Relaxed surfaces of Ta2AlC (P63/mmc)

Miller indices refer to the conventional cell with roughly a = 3.1 Å, c = 13.9 Å. A slab's termination, or an adsorbate's site, needn't be the most stable one. Unless it was free, the lattice is the bulk crystal's, which may come from another functional.

A (10-10) slab (8 Al, 8 C and 16 Ta atoms), relaxed in RPBE:
32
Lattice="3.1072 0 0 0 14.0394 0 0 0 26.5607" pbc="T T F"
Al 1.554 3.51 7.638
Ta 0 1.273 8.539
Ta 0 5.747 8.539
C 1.554 7.131 9.107
C 1.554 13.928 9.107
Ta 0 8.23 10.146
Ta 0 12.829 10.146
Al 0 3.51 10.235
Ta 1.554 1.238 11.044
Ta 1.554 5.782 11.044
Al 1.554 10.53 10.979
C 0 7.054 11.935
C 0 14.005 11.935
Al 1.554 3.51 12.829
Ta 1.554 8.285 12.866
Ta 1.554 12.774 12.866
Ta 0 1.265 13.694
Ta 0 5.754 13.694
Al 0 10.53 13.731
C 1.554 0.034 14.625
C 1.554 6.986 14.625
Ta 0 8.258 15.516
Ta 0 12.802 15.516
Al 0 3.51 15.582
Al 1.554 10.53 16.325
Ta 1.554 1.21 16.415
Ta 1.554 5.81 16.415
C 0 0.111 17.454
C 0 6.909 17.454
Ta 1.554 8.293 18.022
Ta 1.554 12.766 18.022
Al 0 10.53 18.923

A (10-10) slab with H added as an adsorbate (16 Al, 16 C, 1 H and 32 Ta atoms), relaxed in RPBE with the first 32 atoms held:
65
Lattice="6.2144 0 0 0 14.0394 0 0 0 26.5607" pbc="T T F"
Al 1.554 3.51 6.388
Al 4.661 3.51 6.388
Ta 0 1.273 7.289
Ta 3.107 1.273 7.289
Ta 0 5.747 7.289
Ta 3.107 5.747 7.289
C 1.554 7.131 7.857
C 4.661 7.131 7.857
C 1.554 13.928 7.857
C 4.661 13.928 7.857
Ta 0 8.23 8.896
Ta 3.107 8.23 8.896
Ta 0 12.829 8.896
Ta 3.107 12.829 8.896
Al 0 3.51 8.985
Al 3.107 3.51 8.985
Al 1.554 10.53 9.729
Al 4.661 10.53 9.729
Ta 1.554 1.238 9.794
Ta 4.661 1.238 9.794
Ta 1.554 5.782 9.794
Ta 4.661 5.782 9.794
C 0 7.054 10.685
C 3.107 7.054 10.685
C 0 14.005 10.685
C 3.107 14.005 10.685
Al 1.554 3.51 11.579
Al 4.661 3.51 11.579
Ta 1.554 8.285 11.616
Ta 4.661 8.285 11.616
Ta 1.554 12.774 11.616
Ta 4.661 12.774 11.616
Ta 0 1.264 12.443
Ta 3.107 1.264 12.444
Ta 0 5.758 12.445
Ta 3.107 5.759 12.445
Al 0 10.528 12.479
Al 3.107 10.529 12.475
C 1.552 0.032 13.376
C 4.662 0.032 13.376
C 1.553 6.989 13.378
C 4.661 6.989 13.378
Al 0 3.512 14.324
Al 3.107 3.51 14.323
Ta 0 8.255 14.276
Ta 3.107 8.253 14.272
Ta 0 12.798 14.274
Ta 3.107 12.806 14.27
Al 1.565 10.521 15.075
Al 4.649 10.521 15.075
Ta 1.551 1.216 15.159
Ta 4.664 1.216 15.159
Ta 1.556 5.807 15.163
Ta 4.659 5.807 15.163
C 0 0.119 16.202
C 3.107 0.132 16.201
C 0 6.885 16.19
C 3.107 6.909 16.198
Ta 1.554 8.265 16.802
Ta 4.66 8.265 16.802
Ta 1.57 12.784 16.775
Ta 4.644 12.784 16.775
Al 0 10.646 17.573
Al 3.107 10.53 17.701
H 0 8.84 18.025

A (10-10) slab with H added as an adsorbate (16 Al, 16 C, 1 H and 32 Ta atoms), relaxed in RPBE with the first 32 atoms held:
65
Lattice="6.2144 0 0 0 14.0394 0 0 0 26.5607" pbc="T T F"
Al 1.554 3.51 6.388
Al 4.661 3.51 6.388
Ta 0 1.273 7.289
Ta 3.107 1.273 7.289
Ta 0 5.747 7.289
Ta 3.107 5.747 7.289
C 1.554 7.131 7.857
C 4.661 7.131 7.857
C 1.554 13.928 7.857
C 4.661 13.928 7.857
Ta 0 8.23 8.896
Ta 3.107 8.23 8.896
Ta 0 12.829 8.896
Ta 3.107 12.829 8.896
Al 0 3.51 8.985
Al 3.107 3.51 8.985
Al 1.554 10.53 9.729
Al 4.661 10.53 9.729
Ta 1.554 1.238 9.794
Ta 4.661 1.238 9.794
Ta 1.554 5.782 9.794
Ta 4.661 5.782 9.794
C 0 7.054 10.685
C 3.107 7.054 10.685
C 0 14.005 10.685
C 3.107 14.005 10.685
Al 1.554 3.51 11.579
Al 4.661 3.51 11.579
Ta 1.554 8.285 11.616
Ta 4.661 8.285 11.616
Ta 1.554 12.774 11.616
Ta 4.661 12.774 11.616
Ta 3.108 1.264 12.444
Ta 6.213 1.264 12.444
Ta 0.003 5.758 12.448
Ta 3.104 5.758 12.448
Al 0.006 10.529 12.473
Al 3.101 10.529 12.473
C 1.553 0.034 13.374
C 4.66 0.028 13.378
C 1.553 6.987 13.379
C 4.661 6.989 13.375
Al 0.001 3.515 14.326
Al 3.105 3.515 14.326
Ta 0.001 8.256 14.267
Ta 3.106 8.256 14.267
Ta 0.004 12.8 14.274
Ta 3.102 12.8 14.275
Al 4.66 10.541 15.026
Al 1.553 10.512 15.114
Ta 1.553 1.217 15.16
Ta 4.66 1.212 15.159
Ta 1.553 5.815 15.172
Ta 4.66 5.812 15.161
C 3.111 0.121 16.205
C 6.209 0.121 16.205
C 0.005 6.924 16.194
C 3.101 6.924 16.194
Ta 4.661 8.326 16.715
Ta 1.552 12.789 16.769
Ta 4.66 12.771 16.779
Ta 1.553 8.293 16.879
Al 0.012 10.52 17.628
Al 3.092 10.52 17.628
H 1.559 9.36 18.46
